Relaxed structures from a DFT study of SiFCH3 adsorbed on Si-terminated CoSi2(111)

They can include metastable forms and reference structures, such as a clean host or a free molecule. Learned potentials proposed many of the starting structures, and made any amorphous part.

A slab (CCo36FH3Si73), relaxed in rev-vdW-DF2 with the first 54 atoms held:
114
Lattice="11.3475 0 0 -5.6737 9.8272 0 0 0 27.5" pbc="T T F"
Si 0 2.184 6
Si 3.783 2.184 6
Si 7.565 2.184 6
Si -1.891 5.46 6
Si 1.891 5.46 6
Si 5.674 5.46 6
Si -3.782 8.735 6
Si 0 8.735 6
Si 3.783 8.735 6
Co 1.891 1.092 6.772
Co 5.674 1.092 6.772
Co 9.456 1.092 6.772
Co 0 4.368 6.772
Co 3.783 4.368 6.772
Co 7.565 4.368 6.772
Co -1.891 7.643 6.772
Co 1.891 7.643 6.772
Co 5.674 7.643 6.772
Si 0 0 7.544
Si 3.783 0 7.544
Si 7.565 0 7.544
Si -1.891 3.276 7.544
Si 1.891 3.276 7.544
Si 5.674 3.276 7.544
Si -3.783 6.552 7.544
Si 0 6.552 7.544
Si 3.783 6.552 7.544
Si 1.891 1.092 9.088
Si 5.674 1.092 9.088
Si 9.456 1.092 9.088
Si 0 4.368 9.088
Si 3.783 4.368 9.088
Si 7.565 4.368 9.088
Si -1.891 7.643 9.088
Si 1.891 7.643 9.088
Si 5.674 7.643 9.088
Co 0 0 9.861
Co 3.783 0 9.861
Co 7.565 0 9.861
Co -1.891 3.276 9.861
Co 1.891 3.276 9.861
Co 5.674 3.276 9.861
Co -3.783 6.552 9.861
Co 0 6.552 9.861
Co 3.783 6.552 9.861
Si 0 2.184 10.633
Si 3.783 2.184 10.633
Si 7.565 2.184 10.633
Si -1.891 5.46 10.633
Si 1.891 5.46 10.633
Si 5.674 5.46 10.633
Si -3.782 8.735 10.633
Si 0 8.735 10.633
Si 3.783 8.735 10.633
Si -1.854 3.253 12.194
Si 1.922 3.255 12.191
Si 5.691 3.253 12.196
Si -3.755 6.547 12.196
Si 0.028 6.537 12.189
Si 3.81 6.535 12.186
Si -5.642 9.811 12.192
Si -1.866 9.812 12.178
Si 1.917 9.81 12.188
Co 0.037 2.163 12.946
Co 7.593 2.168 12.932
Co -1.864 5.441 12.928
Co 1.917 5.443 12.935
Co 5.695 5.446 12.933
Co 0.024 8.722 12.939
Co 3.808 8.721 12.934
Co 3.798 2.159 12.96
Co -3.754 8.733 12.959
Si 5.696 1.078 13.708
Si 9.48 1.079 13.71
Si 0.022 4.354 13.71
Si 3.803 4.352 13.713
Si 7.584 4.357 13.701
Si -1.869 7.63 13.705
Si 1.914 7.629 13.7
Si 5.697 7.634 13.71
Si 1.912 1.079 13.764
Si 7.584 2.173 15.242
Si -1.873 5.449 15.24
Si 1.906 5.463 15.24
Si 5.684 5.454 15.247
Si 0.04 8.712 15.239
Si 3.789 8.721 15.24
Si 0.018 2.175 15.255
Si 3.781 2.15 15.278
Si -3.755 8.756 15.279
Co 5.69 1.081 16.007
Co 9.473 1.091 16.017
Co 0.01 4.356 16.017
Co 3.79 4.351 16.017
Co 7.582 4.361 16.004
Co -1.874 7.632 16.001
Co 1.91 7.633 16.011
Co 5.693 7.642 16.011
Co 1.866 1.11 16.188
Si -1.894 3.279 16.691
Si 1.883 3.328 16.688
Si 5.698 3.281 16.654
Si -3.774 6.536 16.669
Si 0.01 6.54 16.682
Si 3.8 6.543 16.692
Si -1.787 9.755 16.749
Si 1.91 9.822 16.684
Si 5.627 9.8 16.679
Si 2.4 0.918 18.347
H 3.885 2.752 19.151
F -4.065 9.666 19.271
C 3.168 2.06 19.611
H 2.382 2.65 20.108
H 3.679 1.455 20.375

A slab (CCo36FH3Si73), relaxed in rev-vdW-DF2 with the first 54 atoms held:
114
Lattice="11.3475 0 0 -5.6737 9.8272 0 0 0 27.5" pbc="T T F"
Si 0 2.184 6
Si 3.783 2.184 6
Si 7.565 2.184 6
Si -1.891 5.46 6
Si 1.891 5.46 6
Si 5.674 5.46 6
Si -3.782 8.735 6
Si 0 8.735 6
Si 3.783 8.735 6
Co 1.891 1.092 6.772
Co 5.674 1.092 6.772
Co 9.456 1.092 6.772
Co 0 4.368 6.772
Co 3.783 4.368 6.772
Co 7.565 4.368 6.772
Co -1.891 7.643 6.772
Co 1.891 7.643 6.772
Co 5.674 7.643 6.772
Si 0 0 7.544
Si 3.783 0 7.544
Si 7.565 0 7.544
Si -1.891 3.276 7.544
Si 1.891 3.276 7.544
Si 5.674 3.276 7.544
Si -3.783 6.552 7.544
Si 0 6.552 7.544
Si 3.783 6.552 7.544
Si 1.891 1.092 9.088
Si 5.674 1.092 9.088
Si 9.456 1.092 9.088
Si 0 4.368 9.088
Si 3.783 4.368 9.088
Si 7.565 4.368 9.088
Si -1.891 7.643 9.088
Si 1.891 7.643 9.088
Si 5.674 7.643 9.088
Co 0 0 9.861
Co 3.783 0 9.861
Co 7.565 0 9.861
Co -1.891 3.276 9.861
Co 1.891 3.276 9.861
Co 5.674 3.276 9.861
Co -3.783 6.552 9.861
Co 0 6.552 9.861
Co 3.783 6.552 9.861
Si 0 2.184 10.633
Si 3.783 2.184 10.633
Si 7.565 2.184 10.633
Si -1.891 5.46 10.633
Si 1.891 5.46 10.633
Si 5.674 5.46 10.633
Si -3.782 8.735 10.633
Si 0 8.735 10.633
Si 3.783 8.735 10.633
Si -1.874 3.253 12.196
Si 1.927 3.254 12.194
Si 5.704 3.255 12.191
Si -3.756 6.536 12.186
Si 0.027 6.547 12.196
Si 3.81 6.537 12.189
Si -5.649 9.811 12.188
Si -1.86 9.812 12.192
Si 1.916 9.813 12.178
Co 0.028 2.168 12.932
Co 3.819 2.163 12.946
Co -1.87 5.447 12.933
Co 1.918 5.442 12.928
Co 5.699 5.443 12.935
Co -3.758 8.721 12.934
Co 3.805 8.722 12.939
Co 7.58 2.16 12.959
Co 0.028 8.734 12.958
Si 1.914 1.079 13.71
Si 9.478 1.079 13.708
Si 0.018 4.357 13.701
Si 3.804 4.355 13.71
Si 7.584 4.353 13.712
Si -1.868 7.635 13.71
Si 1.913 7.63 13.705
Si 5.696 7.63 13.7
Si 5.694 1.08 13.763
Si 0.018 2.174 15.243
Si -1.881 5.455 15.247
Si 1.908 5.45 15.24
Si 5.688 5.464 15.24
Si -3.777 8.722 15.24
Si 3.821 8.713 15.239
Si 3.799 2.176 15.255
Si 7.562 2.151 15.277
Si 0.027 8.757 15.279
Co 1.907 1.091 16.017
Co 9.471 1.082 16.008
Co 0.016 4.362 16.003
Co 3.791 4.357 16.016
Co 7.571 4.352 16.017
Co -1.873 7.642 16.012
Co 1.907 7.633 16.002
Co 5.691 7.634 16.011
Co 5.648 1.111 16.186
Si -1.868 3.282 16.654
Si 1.888 3.28 16.691
Si 5.664 3.329 16.687
Si -3.765 6.544 16.692
Si 0.008 6.537 16.669
Si 3.791 6.541 16.682
Si -5.656 9.823 16.685
Si -1.939 9.801 16.679
Si 1.993 9.757 16.75
Si 6.183 0.928 18.346
H 7.658 2.774 19.145
F -0.285 9.681 19.274
C 6.948 2.076 19.607
H 6.158 2.659 20.105
H 7.466 1.475 20.37
